Relaxed structures: amorphous SiO2/HfO2 with an oxide layer of 75% Ca and 25% Tm

Each slab has the added oxide between SiO2 below and HfO2 above. Learned potentials melted, quenched and relaxed it. DFT then relaxed only its middle, for up to 12 steps.

A slab (Ca6Hf24O105Si24Tm2), relaxed in r2SCAN:
161
Lattice="10.5 0 0 0 10.5 0 0 0 29" pbc="T T F"
O 4.412 6.795 5.439
O 7.144 5.593 5.541
O 6.762 8.245 5.579
O 9.366 8.758 5.588
O 7.743 0.365 5.773
O 1.712 7.989 5.77
O 9.973 4.476 6.022
O 1.966 5.513 5.975
Si 6.051 6.814 5.954
Si 2.872 6.86 6.16
Si 7.913 9.271 6.168
O 7.751 3.126 6.318
Si 8.308 4.665 6.344
O 5.55 1.588 6.449
Si 0.274 8.526 6.407
Si 7.18 1.645 6.648
Si 0.908 4.649 6.881
O 0.64 10.018 6.899
O 3.124 0.401 7
O 1.903 3.441 7.404
Si 4.538 0.977 7.567
O 5.881 6.712 7.566
O 10.245 7.582 7.607
O 8.402 5.485 7.742
O 3.268 7.054 7.738
O 7.734 9.245 7.817
Si 1.796 0.036 7.87
O 4.245 4.676 7.942
O 7.498 1.3 8.226
O 0.429 5.288 8.314
Si 4.544 6.226 8.324
Si 3.195 3.532 8.416
Si 9.655 6.299 8.392
O 5.365 10.351 8.417
O 4.045 2.17 8.525
O 1.057 1.199 8.764
Si 6.973 10.341 8.775
O 2.264 9.379 8.915
O 9.303 6.864 9.831
O 2.752 3.993 9.902
O 4.683 6.298 9.926
O 7.347 10.024 10.281
Si 0.939 1.137 10.423
Si 2.094 9.164 10.511
O 5.081 8.809 10.588
O 2.215 0.246 11.007
O 10.085 0.427 11.029
O 2.854 7.837 10.954
O 1.009 2.565 11.13
Si 4.408 7.392 11.099
O 7.035 7.367 11.097
Si 6.556 8.939 11.19
Si 2.028 3.811 11.316
Si 8.615 7.089 11.251
O 0.76 8.714 11.321
O 1.161 5.107 11.75
O 8.927 8.523 11.959
Si 10.116 9.614 12.019
O 8.968 5.757 12.087
O 3.103 3.411 12.49
O 4.562 7.118 12.642
O 6.46 9.596 12.623
Si 10.399 5.23 12.811
O 5.556 4.555 13.174
O 9.966 3.822 13.404
Ca 7.641 3.985 13.486
Ca 2.389 7.534 13.609
O 10.31 9.983 13.577
Si 4.117 4.101 13.665
O 0.247 6.481 13.784
Ca 2.875 1.408 13.987
O 2.964 9.759 14.146
Si 6.5 9.855 14.172
O 3.324 5.359 14.359
O 7.956 10.432 14.545
O 5.406 0.468 14.605
Ca 5.41 6.392 14.669
O 4.169 3.031 14.873
Si 9.425 9.829 15.011
O 5.982 8.576 15.07
O 7.431 2.623 15.167
O 7.994 5.385 15.256
Ca 10.043 2.618 15.398
O 9.05 8.31 15.448
Hf 9.803 6.286 15.672
O 1.772 2.281 15.844
O 2.926 7.737 15.836
Hf 4.003 9.475 15.796
O 0.505 4.757 15.911
O 10.092 0.239 16.127
Hf 6.22 1.571 16.207
Tm 2.54 4.426 16.217
O 4.272 0.772 16.902
Tm 7.162 8.152 17.043
O 9.041 3.311 17.187
O 6.011 6.238 17.223
O 6.984 10.472 17.243
Hf 7.491 4.623 17.261
O 0.417 7.048 17.253
O 8.571 6.433 17.407
O 6.042 3.1 17.522
O 4.856 8.582 17.456
Hf 2.324 1.494 17.618
O 2.337 9.849 17.554
Hf 2.201 7.738 17.819
O 3.22 3.3 17.918
O 3.236 6.017 17.913
Ca 10.468 10.095 18.449
O 8.631 8.724 18.663
O 0.77 1.723 18.863
Hf 4.827 6.66 18.898
Hf 9.682 3.167 19.046
Hf 9.849 6.579 18.995
Hf 4.307 9.903 19.043
Hf 4.742 2.888 19.087
O 8.766 1.286 19.239
O 8.26 4.679 19.159
Hf 7.546 10.335 19.204
O 3.417 1.206 19.371
O 0.414 4.864 19.416
O 5.912 1.103 19.544
O 5.424 4.796 19.537
O 0.709 8.105 19.463
O 3.384 8.18 19.469
O 6.057 8.527 19.535
O 4.631 3.064 21.175
O 9.885 3.063 21.151
O 4.63 6.563 21.174
O 9.884 6.561 21.151
O 4.63 10.063 21.175
O 9.884 10.062 21.151
O 1.913 3.056 21.36
O 7.158 3.065 21.359
O 1.912 6.558 21.358
O 7.157 6.563 21.359
O 1.913 10.058 21.36
O 7.155 10.064 21.361
Hf 0.799 1.307 21.639
Hf 0.798 4.807 21.636
Hf 0.798 8.308 21.636
Hf 6.043 1.314 21.656
Hf 6.043 4.813 21.657
Hf 6.043 8.312 21.656
Hf 8.635 3.062 22.739
Hf 8.635 6.561 22.738
Hf 8.634 10.062 22.739
Hf 3.378 3.057 22.758
Hf 3.377 6.557 22.756
Hf 3.379 10.057 22.758
O 4.673 1.311 23.131
O 9.926 1.312 23.107
O 4.674 4.811 23.132
O 9.929 4.809 23.107
O 4.674 8.309 23.131
O 9.928 8.313 23.105
O 2.23 1.307 23.179
O 7.487 1.315 23.174
O 2.231 4.807 23.174
O 7.489 4.814 23.175
O 2.23 8.307 23.174
O 7.488 8.312 23.173

A slab (Ca6Hf24O105Si24Tm2), relaxed in r2SCAN:
161
Lattice="10.5 0 0 0 10.5 0 0 0 29" pbc="T T F"
O 4.008 6.889 5.378
O 0.987 2.714 5.516
O 1.86 5.415 5.504
O 1.375 8.033 5.562
O 0.278 0.039 5.708
O 5.607 4.732 5.748
O 6.736 7.254 5.763
O 9.162 8.438 5.916
Si 2.464 6.873 5.974
O 5.872 1.86 6.099
Si 0.933 4.253 6.137
Si 5.41 6.345 6.072
O 9.908 4.815 6.243
Si 0.179 8.973 6.215
Si 1.073 1.298 6.367
O 6.916 9.828 6.361
O 2.594 0.757 6.588
Si 6.163 3.413 6.565
O 7.766 3.491 6.584
Si 7.649 8.38 6.553
Si 6.219 0.589 7.096
Si 8.824 4.387 7.383
O 2.664 7.051 7.594
O 1.383 4.031 7.667
O 5.21 6.527 7.67
O 4.829 0.07 7.792
O 0.377 8.959 7.813
O 0.527 1.597 7.897
Si 3.307 0.58 8.043
O 5.564 3.476 8.066
O 8.032 5.595 8.063
O 7.292 1.156 8.208
O 7.77 8.082 8.164
Si 3.836 6.4 8.521
Si 0.557 3.048 8.646
O 9.531 3.603 8.624
O 3.46 4.846 8.644
O 3.392 2.081 8.666
Si 4.21 3.451 8.93
O 2.446 10.055 9.006
Si 7.901 6.814 9.122
Si 1.139 9.116 9.195
Si 7.279 0.905 9.901
O 1.315 7.65 9.95
O 9.23 6.936 10.036
O 3.999 7.038 9.955
O 1.282 3.046 10.092
O 6.623 6.706 10.072
O 10.405 9.491 10.237
O 5.838 1.546 10.394
O 7.258 9.871 10.431
O 4.405 3.605 10.537
Si 10.346 7.88 10.698
O 8.509 1.541 10.812
Si 5.306 7.119 10.916
O 5.168 8.7 11.348
O 3.217 1.514 11.442
Si 4.76 2.25 11.378
Si 1.726 2.382 11.526
O 0.522 1.361 11.82
Si 6.621 9.375 11.889
Si 9.439 1.223 12.16
O 5.178 6.194 12.179
O 10.348 7.728 12.292
Ca 3.696 9.99 12.62
O 6.034 0.115 12.742
O 7.341 8.207 12.661
O 9.371 10.184 12.716
O 5.132 2.785 12.824
O 1.862 3.382 12.761
Ca 3.771 4.665 12.814
Si 10.47 9.069 13.221
O 1.532 9.544 13.233
O 9.008 2.121 13.442
Ca 6.736 1.821 13.951
Ca 6.255 6.829 14.043
O 4.354 5.609 14.676
Ca 0.615 2.817 14.762
O 10.122 8.789 14.782
O 3.888 10.097 14.919
Tm 1.858 9.524 15.44
O 5.892 8.409 15.531
O 6.314 0.596 15.768
Si 5.231 9.842 15.813
O 0.516 0.746 15.9
O 1.659 4.427 15.969
O 2.038 7.513 15.992
Tm 9.076 10.164 15.976
Hf 3.072 5.823 16.108
O 4.679 5.731 17.544
O 4.882 9.846 17.465
O 7.51 2.607 17.637
O 7.453 5.806 17.602
O 10.162 9.401 17.635
O 2.18 9.642 17.642
O 7.655 9.803 17.57
O 10.216 2.606 17.72
O 2.23 2.488 17.759
O 5.008 2.584 17.808
O 10.261 6.067 17.793
Ca 6.298 7.74 17.751
Hf 6.349 0.933 18.047
O 2.192 6.011 18.008
Hf 1.048 0.888 18.062
Hf 1.054 4.242 18.098
Hf 1.035 7.74 18.101
Hf 6.304 4.264 18.151
Hf 8.824 6.041 19.21
Hf 3.657 9.562 19.248
Hf 3.625 2.516 19.289
Hf 8.89 2.575 19.274
Hf 8.844 9.503 19.291
Hf 3.695 6.072 19.369
O 7.827 7.798 19.39
O 2.523 0.761 19.547
O 7.755 0.847 19.532
O 2.487 7.888 19.494
O 2.525 4.225 19.557
O 7.727 4.264 19.601
O 4.962 7.802 19.647
O 5.069 0.731 19.69
O 10.293 0.787 19.66
O 10.268 4.272 19.724
O 10.319 7.857 19.734
O 5.059 4.375 19.765
O 3.898 2.546 21.405
O 9.149 2.549 21.393
O 3.898 6.045 21.405
O 9.152 6.051 21.39
O 3.894 9.553 21.405
O 9.148 9.56 21.391
O 6.426 2.547 21.599
O 1.18 2.55 21.596
O 1.181 6.048 21.593
O 6.426 6.05 21.591
O 1.177 9.552 21.598
O 6.424 9.55 21.592
Hf 0.064 0.802 21.878
Hf 5.31 0.799 21.888
Hf 0.066 4.298 21.876
Hf 5.313 4.298 21.885
Hf 0.067 7.799 21.874
Hf 5.312 7.799 21.886
Hf 2.65 2.547 22.991
Hf 7.904 2.548 22.981
Hf 2.649 6.045 22.989
Hf 7.902 6.05 22.976
Hf 2.648 9.549 22.991
Hf 7.901 9.55 22.977
O 9.197 4.301 23.347
O 9.199 7.802 23.344
O 1.502 0.8 23.412
O 3.946 0.798 23.366
O 6.756 0.797 23.41
O 9.197 0.802 23.354
O 1.502 4.299 23.412
O 3.946 4.295 23.361
O 6.757 4.303 23.407
O 1.504 7.796 23.407
O 3.947 7.798 23.361
O 6.758 7.801 23.405

A slab (Ca6Hf24O105Si24Tm2), relaxed in r2SCAN:
161
Lattice="10.5 0 0 0 10.5 0 0 0 29" pbc="T T F"
O 7.545 0.778 5.388
O 10.329 0.141 5.505
O 1.851 8.677 5.616
O 4.796 1.503 5.732
O 2.401 5.958 5.834
O 2.276 0.732 5.882
O 6.737 3.185 5.9
Si 8.825 0.057 6.117
Si 6.364 1.635 6.145
O 4.416 7.71 6.117
O 8.548 8.969 6.112
Si 1.202 10.078 6.21
O 6.147 5.694 6.312
Si 2.773 7.508 6.27
O 2.776 3.269 6.392
Si 3.366 1.736 6.499
O 0.393 4.509 6.848
Si 2.027 4.667 6.802
Si 6.69 4.343 7.013
O 9.346 6.672 7.053
Si 5.548 6.995 7.074
Si 8.456 7.984 7.378
O 8.913 0.657 7.649
O 8.212 4.478 7.556
O 6.854 7.806 7.586
O 6.475 1.238 7.728
Si 9.656 5.201 7.664
O 0.888 9.844 7.8
O 2.497 7.604 7.869
O 3.584 1.217 8.015
O 5.593 3.934 8.155
O 2.55 5.073 8.29
O 4.798 6.534 8.434
Si 7.773 1.135 8.711
O 9.142 8.653 8.682
Si 3.217 6.475 8.78
Si 0.05 9.358 9.102
O 10.115 5.268 9.211
Si 4.18 1.117 9.495
O 4.754 10.131 9.647
Si 5.411 3.73 9.775
O 7.308 0.066 9.888
O 5.412 2.109 9.929
O 8.211 2.187 9.852
O 10.354 0.151 10.074
O 0.657 8.213 10.133
O 3.178 6.859 10.311
O 1.257 3.647 10.369
O 2.993 1.589 10.534
O 3.941 4.057 10.485
O 6.632 4.457 10.539
Si 0.106 4.772 10.642
Si 5.628 9.564 10.906
Si 2.653 3.128 10.966
O 6.56 8.29 10.992
Si 7.577 1.188 11.17
O 9.307 4.142 11.371
O 0.734 5.952 11.55
Si 10.299 0.202 11.698
Si 7.716 4.05 11.726
Si 3.661 7.518 11.699
Si 0.524 7.736 11.737
O 4.22 9.073 11.759
O 6.177 0.309 11.934
O 8.717 0.378 12.109
O 0.584 1.504 12.223
O 7.337 2.522 12.151
O 2.183 7.699 12.44
O 0.536 9.438 12.372
O 4.737 6.627 12.47
O 9.516 7.445 12.454
O 2.43 3.234 12.614
Tm 7.239 7.175 12.609
O 7.551 5.102 12.921
Si 1.201 2.392 13.427
Ca 2.717 9.725 13.503
Ca 3.283 5.328 13.593
Ca 10.143 5.659 13.938
Hf 6.608 10.442 13.939
O 0.087 3.347 14.071
O 1.948 1.345 14.447
O 6.87 8.469 14.389
O 4.802 10.403 14.503
O 1.641 6.229 14.791
O 4.392 3.962 14.907
O 7.177 1.484 14.954
Tm 8.735 2.989 15.38
O 4.24 6.874 15.39
O 8.686 5.116 15.611
Ca 4.897 1.906 15.688
O 1.887 9.091 15.745
O 10.216 1.582 16.219
Hf 5.746 8.042 16.177
Hf 1.611 0.446 16.3
Hf 4.896 5.03 16.413
Hf 2.286 7.067 16.378
O 6.449 6.348 16.886
O 3.341 0.861 17.148
O 5.877 3.407 17.086
O 0.284 5.986 17.069
O 6.318 9.721 17.197
O 3.201 5.429 17.365
Hf 8.796 5.834 17.478
O 8.578 3.362 17.634
O 4.177 8.287 17.566
O 8.472 7.813 17.847
O 0.692 0.124 18.061
Hf 9.953 1.87 18.131
O 1.027 3.109 18.366
Hf 4.583 10.125 18.463
O 8.167 0.99 18.642
O 1.729 7.308 18.613
Hf 1.04 5.117 18.75
Hf 6.778 2.841 18.781
Hf 7.827 9.439 18.834
O 5.266 1.52 18.905
Ca 3.245 2.582 19.33
O 9.658 5.199 19.333
Hf 1.015 8.999 19.296
Ca 4.103 6.605 19.434
O 6.099 4.447 19.645
O 2.79 9.878 19.637
O 6.044 9.477 19.718
O 2.73 4.755 19.788
O 9.636 9.532 19.752
O 4.365 3.146 21.348
O 7.868 3.148 21.346
O 0.857 8.398 21.343
O 4.367 8.396 21.343
O 7.877 8.398 21.343
O 0.864 3.147 21.351
O 0.865 0.425 21.538
O 4.366 0.422 21.539
O 7.868 0.425 21.535
O 0.863 5.672 21.54
O 4.364 5.671 21.54
O 7.865 5.674 21.535
Hf 2.612 4.557 21.833
Hf 6.115 4.558 21.83
Hf 9.613 4.556 21.831
Hf 2.613 9.811 21.827
Hf 6.118 9.809 21.825
Hf 9.616 9.806 21.829
Hf 0.864 1.891 22.933
Hf 4.366 1.893 22.93
Hf 7.868 1.892 22.929
Hf 0.862 7.145 22.928
Hf 4.365 7.144 22.927
Hf 7.867 7.144 22.926
O 2.615 3.186 23.306
O 6.117 3.186 23.301
O 9.611 3.184 23.305
O 2.611 8.437 23.295
O 6.118 8.436 23.295
O 9.616 8.435 23.306
O 2.615 0.745 23.354
O 6.117 0.744 23.353
O 9.615 0.741 23.356
O 2.613 5.997 23.355
O 6.115 5.996 23.354
O 9.612 5.992 23.355

A slab (Ca6Hf24O105Si24Tm2), relaxed in r2SCAN:
161
Lattice="10.5 0 0 0 10.5 0 0 0 29" pbc="T T F"
O 3.939 5.173 5.44
O 6.318 6.711 5.417
O 8.316 8.392 5.595
O 9.181 1.003 5.737
O 1.421 1.264 5.671
O 1.202 4.577 5.735
O 3.978 0.631 5.872
O 8.992 4.563 5.933
O 10.44 6.802 5.943
O 5.67 9.144 5.904
O 0.269 9.429 5.872
O 6.534 1.057 6.096
Si 5.37 5.598 6.109
Si 6.825 8.054 6.178
Si 0.126 0.5 6.254
O 6.305 4.277 6.265
Si 2.709 4.539 6.327
Si 9.786 8.22 6.302
Si 10.389 5.257 6.416
Si 5.329 0.082 6.546
Si 2.78 1.459 6.54
O 3.137 3.019 6.625
Si 7.97 1.132 6.818
Si 7.769 4.099 6.923
O 8.038 2.604 7.454
O 4.993 6.322 7.509
O 2.613 5.385 7.712
O 7.034 8.044 7.807
O 0.086 0.824 7.867
O 9.595 8.329 7.917
O 8.042 10.459 7.93
O 2.591 0.856 8.041
O 10.423 5.112 8.05
O 5.168 0.045 8.169
O 7.86 4.992 8.273
Si 8.206 8.943 8.496
Si 3.793 6.082 8.552
Si 1.27 0.757 8.968
Si 9.235 4.966 9.142
O 3.314 7.414 9.325
O 4.328 5.022 9.658
Si 5.098 0.149 9.801
O 9.363 3.507 9.79
O 1.04 2.039 9.929
O 1.243 9.927 9.853
O 8.269 8.847 10.075
O 6.581 0.66 10.307
O 3.969 1.061 10.385
O 4.954 9.133 10.447
O 9.226 5.932 10.496
Si 10.159 2.496 10.741
O 9.155 1.206 10.817
Si 3.856 8.004 10.754
Si 4.227 5.192 11.274
Si 7.671 0.98 11.418
Ca 2.827 2.48 11.427
Si 1.328 9.563 11.422
O 4.548 6.773 11.586
O 2.566 8.54 11.608
Si 8.786 8.844 11.575
O 2.792 4.757 11.783
O 10.38 8.908 11.811
O 5.258 4.057 11.853
O 0.158 3.039 12.119
Si 8.79 5.937 12.096
O 1.518 0.409 12.311
O 8.24 7.509 12.342
O 7.964 10.083 12.326
O 7.208 2.219 12.357
O 7.61 4.876 12.376
Si 6.568 3.69 12.732
Ca 1.297 4.399 13.331
O 9.877 5.753 13.272
O 2.608 2.351 13.72
Si 1.838 0.969 13.853
O 6.141 3.579 14.283
Ca 7.616 8.863 14.383
O 2.575 10.158 14.525
O 0.53 1.008 14.816
O 5.428 8.224 14.997
O 0.146 7.805 15.159
Hf 9.836 5.98 15.383
O 5.274 0.701 15.521
O 1.109 5.048 15.459
O 9.016 9.998 15.646
O 8.846 4.202 15.685
Hf 0.556 9.575 15.746
Hf 4.177 9.579 15.667
Ca 9.108 1.788 15.766
O 7.896 7.113 15.777
Hf 5.638 2.581 15.932
Hf 6.06 6.99 16.607
O 2.486 8.954 16.764
Tm 2.625 4.657 16.85
O 4.1 3.002 17.049
O 4.157 6.263 17.02
O 7.141 2.42 17.117
O 6.45 5.085 17.252
O 4.901 8.915 17.496
Hf 8.376 4.281 17.619
O 9.61 5.967 17.64
O 0.098 9.619 17.666
Ca 8.655 8.518 17.773
O 9.537 2.593 17.902
O 1.855 6.133 18.109
Hf 3.167 7.679 18.19
O 1.892 3.467 18.473
O 6.72 7.36 18.505
O 7.393 10.105 18.774
Tm 3.646 2.387 19.087
O 1.9 0.976 19.303
Hf 0.397 2.531 19.334
Hf 0.318 6.253 19.337
Hf 5.742 9.377 19.331
Ca 7.523 1.748 19.384
Hf 5.979 5.532 19.361
O 7.397 4.239 19.491
Hf 0.789 9.827 19.467
O 1.8 8.109 19.566
O 4.804 0.643 19.724
O 4.481 4.29 19.805
O 4.521 7.652 19.821
O 9.735 7.854 19.819
O 9.797 0.784 19.914
O 10.091 4.365 19.863
O 0.582 2.495 21.493
O 5.832 2.496 21.495
O 0.582 6.004 21.491
O 5.832 6.001 21.494
O 0.584 9.502 21.492
O 5.833 9.502 21.494
O 3.305 2.505 21.688
O 8.554 2.506 21.688
O 3.305 6.004 21.689
O 8.553 6.005 21.687
O 3.305 9.504 21.688
O 8.556 9.503 21.688
Hf 4.42 0.754 21.977
Hf 9.671 0.755 21.976
Hf 4.419 4.255 21.981
Hf 9.668 4.256 21.977
Hf 4.42 7.756 21.978
Hf 9.67 7.754 21.976
Hf 1.834 2.502 23.077
Hf 7.085 2.502 23.079
Hf 1.833 6.003 23.077
Hf 7.085 6.004 23.079
Hf 1.834 9.503 23.077
Hf 7.086 9.503 23.078
O 0.541 0.754 23.449
O 0.542 4.256 23.447
O 0.541 7.756 23.449
O 2.982 0.754 23.501
O 5.792 0.755 23.45
O 8.233 0.753 23.501
O 2.982 4.253 23.505
O 5.792 4.253 23.452
O 8.233 4.255 23.504
O 2.982 7.753 23.502
O 5.792 7.758 23.451
O 8.233 7.752 23.503

A slab (Ca6Hf24O105Si24Tm2), relaxed in r2SCAN:
161
Lattice="10.5 0 0 0 10.5 0 0 0 29" pbc="T T F"
O 1.486 5.811 5.384
O 2.027 2.975 5.64
O 1.448 0.438 5.678
O 0.643 8.482 5.741
O 9.312 0.175 6.059
O 3.98 1.221 6.056
O 10.128 4.132 6.137
Si 1.259 4.335 6.098
O 6.756 0.891 6.221
Si 1.515 7.2 6.293
O 5.111 9.277 6.302
Si 0.287 9.986 6.3
Si 2.407 1.551 6.374
O 3.102 7.544 6.507
Si 5.26 0.381 6.626
Si 8.188 0.898 7.033
Si 4.492 8.036 7.185
O 7.865 5.227 7.314
O 8.543 2.497 7.36
Si 9.067 4.085 7.392
O 5.612 6.841 7.381
O 1.867 4.511 7.601
O 0.76 6.857 7.699
O 0.387 9.993 7.923
O 2.063 1.444 8.004
O 5.217 0.581 8.227
Si 6.961 6.324 8.179
O 8.077 10.421 8.378
Si 0.943 5.465 8.521
O 10.018 4.666 8.643
O 7.754 7.709 8.612
O 4.125 8.691 8.642
Si 0.948 0.635 8.924
O 10.22 1.666 9.317
Si 7.775 9.158 9.338
Si 4.861 9.972 9.335
O 6.516 5.413 9.464
O 1.677 5.631 9.901
O 6.25 9.328 9.929
O 1.716 0.349 10.316
O 8.301 3.626 10.346
Si 9.378 2.385 10.554
O 8.762 9.182 10.605
Si 6.93 4.457 10.749
O 4.146 10.278 10.739
O 8.423 1.236 11.15
O 5.814 3.345 11.187
Si 2.913 0.666 11.368
Si 1.954 6.101 11.406
O 0.085 2.858 11.535
O 3.53 2.147 11.588
O 3.419 6.659 11.63
O 0.658 7.053 11.789
Si 8.705 10.276 11.839
O 6.959 5.576 11.921
Ca 5.217 8.081 11.939
Si 4.88 2.703 12.38
O 1.852 4.746 12.402
O 7.295 9.973 12.649
Si 0.495 3.852 12.744
O 9.991 10.368 12.737
O 2.509 0.125 12.816
O 9.854 5.007 12.803
Si 10.112 6.622 12.965
O 8.577 7.154 13.078
O 5.598 1.424 13.155
Si 7.304 6.112 13.468
O 4.61 3.742 13.579
O 3.746 8.409 13.611
Si 6.794 0.488 13.846
Ca 3.732 5.835 13.784
O 5.986 7.012 13.877
Si 2.725 9.581 14.035
O 0.516 3.103 14.161
O 7.892 1.54 14.411
O 7.588 4.846 14.4
O 0.358 6.838 14.371
Tm 10.186 0.951 14.561
O 1.292 9.429 14.779
O 6.251 10.031 15.046
Ca 6.288 3.243 15.126
O 3.614 10.113 15.328
O 9.126 9.85 15.446
Ca 9.853 4.912 15.462
Hf 4.907 8.36 15.644
O 3.739 6.761 15.789
Hf 10.094 8.205 15.766
O 8.705 6.789 15.911
O 1.144 1.168 16.203
Ca 2.253 3.188 16.741
O 1.285 5.234 16.838
Hf 2.182 10.133 16.821
Tm 7.559 10.213 16.921
O 6.355 8.141 17.057
O 1.103 8.367 17.134
O 6.34 1.869 17.186
O 8.884 1.516 17.436
O 9.009 4.726 17.549
O 6.534 4.839 17.476
O 3.832 8.651 17.502
Hf 2.658 6.5 17.609
O 3.497 1.225 17.67
O 9.046 8.493 17.66
O 3.73 4.764 17.767
Hf 7.937 6.575 17.785
Hf 7.759 3.219 18.066
O 1.104 2.627 18.741
O 6.355 10.161 18.832
O 1.176 10.383 18.788
Hf 5.343 1.397 18.95
Hf 10.014 1.289 19.033
Hf 5.228 8.415 19.037
Ca 0.217 4.858 19.05
Hf 5.217 4.976 19.078
O 1.34 6.85 19.136
Hf 10.486 8.324 19.118
O 6.416 6.729 19.202
Hf 2.482 1.362 19.392
O 6.34 3.146 19.461
O 3.961 6.698 19.493
O 9.185 6.726 19.5
O 9.062 2.989 19.637
O 3.827 2.871 19.688
O 9.257 10.086 19.696
O 3.909 10.283 19.721
O 5.199 1.368 21.291
O 10.445 1.377 21.279
O 5.203 4.87 21.288
O 10.447 4.875 21.282
O 5.203 8.363 21.294
O 10.45 8.372 21.283
O 2.672 1.363 21.475
O 7.918 1.378 21.483
O 2.672 4.862 21.477
O 7.92 4.88 21.488
O 2.676 8.361 21.482
O 7.921 8.374 21.486
Hf 3.788 3.115 21.768
Hf 9.034 3.127 21.767
Hf 3.79 6.611 21.772
Hf 9.036 6.626 21.772
Hf 3.789 10.114 21.773
Hf 9.033 10.127 21.766
Hf 1.198 1.365 22.863
Hf 6.45 1.373 22.876
Hf 1.2 4.863 22.866
Hf 6.449 4.873 22.878
Hf 1.201 8.363 22.867
Hf 6.451 8.37 22.881
O 5.156 3.122 23.245
O 10.406 3.123 23.239
O 10.404 6.621 23.245
O 10.403 10.127 23.237
O 2.348 3.111 23.29
O 7.598 3.124 23.298
O 2.345 6.61 23.291
O 5.153 6.614 23.253
O 7.598 6.626 23.304
O 2.344 10.113 23.29
O 5.152 10.12 23.252
O 7.595 10.124 23.295

A slab (Ca6Hf24O105Si24Tm2), relaxed in r2SCAN:
161
Lattice="10.5 0 0 0 10.5 0 0 0 29" pbc="T T F"
O 3.78 10.468 5.346
O 1.109 0.936 5.425
O 9.047 0.356 5.636
O 6.567 9.819 5.605
O 8.426 7.992 5.763
Si 2.573 0.771 6.106
Si 8.095 9.594 6.137
Si 10.237 1.318 6.26
O 10.096 2.97 6.27
O 6.473 6.124 6.262
Si 5.128 10.182 6.27
O 3.135 2.263 6.444
O 8.878 5.301 6.509
Si 7.968 6.648 6.619
O 5.051 3.951 6.79
O 5.435 1.147 6.952
Si 4.541 2.48 7.24
Si 9.962 4.317 7.232
O 4.681 8.892 7.155
Si 5.628 5.337 7.413
O 0.673 5.413 7.512
O 2.347 10.496 7.541
O 8.275 9.634 7.75
O 10.433 0.871 7.815
O 2.32 7.533 7.93
O 4.578 6.407 8.02
O 7.896 7.128 8.188
Si 3.906 7.888 8.169
Si 0.96 6.769 8.406
O 10.276 7.886 8.393
Si 1.273 0.52 8.646
O 6.603 4.826 8.611
O 9.624 3.639 8.679
Si 8.754 8.41 8.702
O 4.354 2.448 8.847
O 1.762 1.966 9.25
O 4.213 8.308 9.719
O 1.14 6.247 9.943
O 1.2 10.025 9.91
Si 9.149 3.714 10.247
Si 6.506 5.058 10.176
O 8.544 8.802 10.221
Si 4.987 2.405 10.321
O 6.222 1.418 10.488
O 8.641 2.275 10.74
Si 2.2 2.404 10.74
O 8.009 4.81 10.653
O 5.917 6.45 10.652
O 5.449 3.93 10.775
O 2.319 4.011 10.902
O 10.38 4.176 11.146
Si 4.789 7.595 11.08
O 3.712 1.933 11.219
Si 1.167 5.171 11.157
Si 1.181 10.297 11.539
Si 7.412 1.632 11.618
O 1.268 1.466 11.715
Si 8.746 9.334 11.732
O 7.916 0.16 12.035
O 3.731 6.846 12.007
O 5.685 8.63 11.975
O 10.298 9.625 12.024
O 2.334 9.738 12.478
O 1.226 5.802 12.611
Ca 4.872 4.987 12.823
O 8.215 8.21 12.759
O 6.86 2.434 12.868
Si 6.635 8.069 13.2
Ca 2.137 7.673 13.469
O 6.284 6.577 13.629
Ca 2.795 1.21 13.727
O 3.308 3.434 13.821
Ca 0.987 4.382 14.339
O 6.492 9.154 14.443
O 0.865 2.18 14.488
Ca 6.497 1.961 14.986
O 5.455 4.07 15.124
O 0.033 9.806 15.161
Si 3.849 3.943 15.251
O 3.081 5.408 15.41
O 4.397 0.692 15.484
O 0.732 7.062 15.532
O 9.604 4.835 15.648
O 2.971 8.467 15.642
O 8.499 1.135 15.671
Ca 6.756 5.863 15.797
O 8.583 7.272 15.809
Tm 8.376 9.412 15.797
Hf 10.484 1.255 15.873
Hf 5.032 9.218 15.927
Si 9.875 6.376 16.113
O 5.128 7.297 16.267
O 3.347 3.091 16.534
Hf 1.18 8.934 16.591
O 1.757 0.382 16.876
Hf 3.362 6.655 16.972
O 6.635 9.528 17.119
Hf 3.621 1.052 17.396
O 0.095 2.482 17.499
O 9.813 9.291 17.563
O 10.186 6.124 17.731
Tm 9.204 4.152 17.84
O 4.237 9.711 17.812
O 5.324 2.277 17.883
O 7.469 5.366 17.948
O 4.855 5.577 17.925
O 1.921 7.657 18.088
O 2.44 5.152 18.361
Hf 3.993 3.84 18.465
O 2.691 2.221 18.931
O 8.249 2.828 19.074
Hf 5.908 9.373 19.151
Hf 0.951 6.202 19.277
O 7.518 7.94 19.287
O 7.558 0.175 19.366
Hf 0.744 2.241 19.37
Hf 6.349 6.102 19.351
Hf 9.094 9.306 19.392
Hf 6.6 2.02 19.487
O 0.091 4.203 19.715
O 5.027 7.615 19.809
O 5.077 0.572 19.929
O 10.318 0.55 19.862
O 5.387 4.066 19.91
O 10.27 7.692 19.946
O 1.14 2.364 21.525
O 6.394 2.365 21.531
O 1.144 5.86 21.524
O 6.393 5.866 21.532
O 1.143 9.361 21.525
O 6.396 9.361 21.53
O 3.868 2.367 21.727
O 9.114 2.365 21.719
O 3.866 5.868 21.726
O 9.116 5.868 21.718
O 3.865 9.369 21.727
O 9.118 9.365 21.719
Hf 4.982 0.617 22.019
Hf 10.231 0.617 22.007
Hf 4.982 4.119 22.016
Hf 10.23 4.116 22.005
Hf 4.98 7.619 22.018
Hf 10.232 7.616 22.006
Hf 2.395 2.366 23.112
Hf 7.648 2.364 23.113
Hf 2.394 5.864 23.112
Hf 7.649 5.866 23.113
Hf 2.393 9.365 23.113
Hf 7.65 9.363 23.113
O 1.102 0.616 23.48
O 3.541 0.617 23.542
O 6.356 0.615 23.488
O 8.797 0.615 23.535
O 1.101 4.117 23.48
O 3.542 4.116 23.54
O 6.354 4.119 23.488
O 8.795 4.116 23.532
O 1.1 7.616 23.48
O 3.54 7.616 23.541
O 6.354 7.621 23.488
O 8.797 7.614 23.536
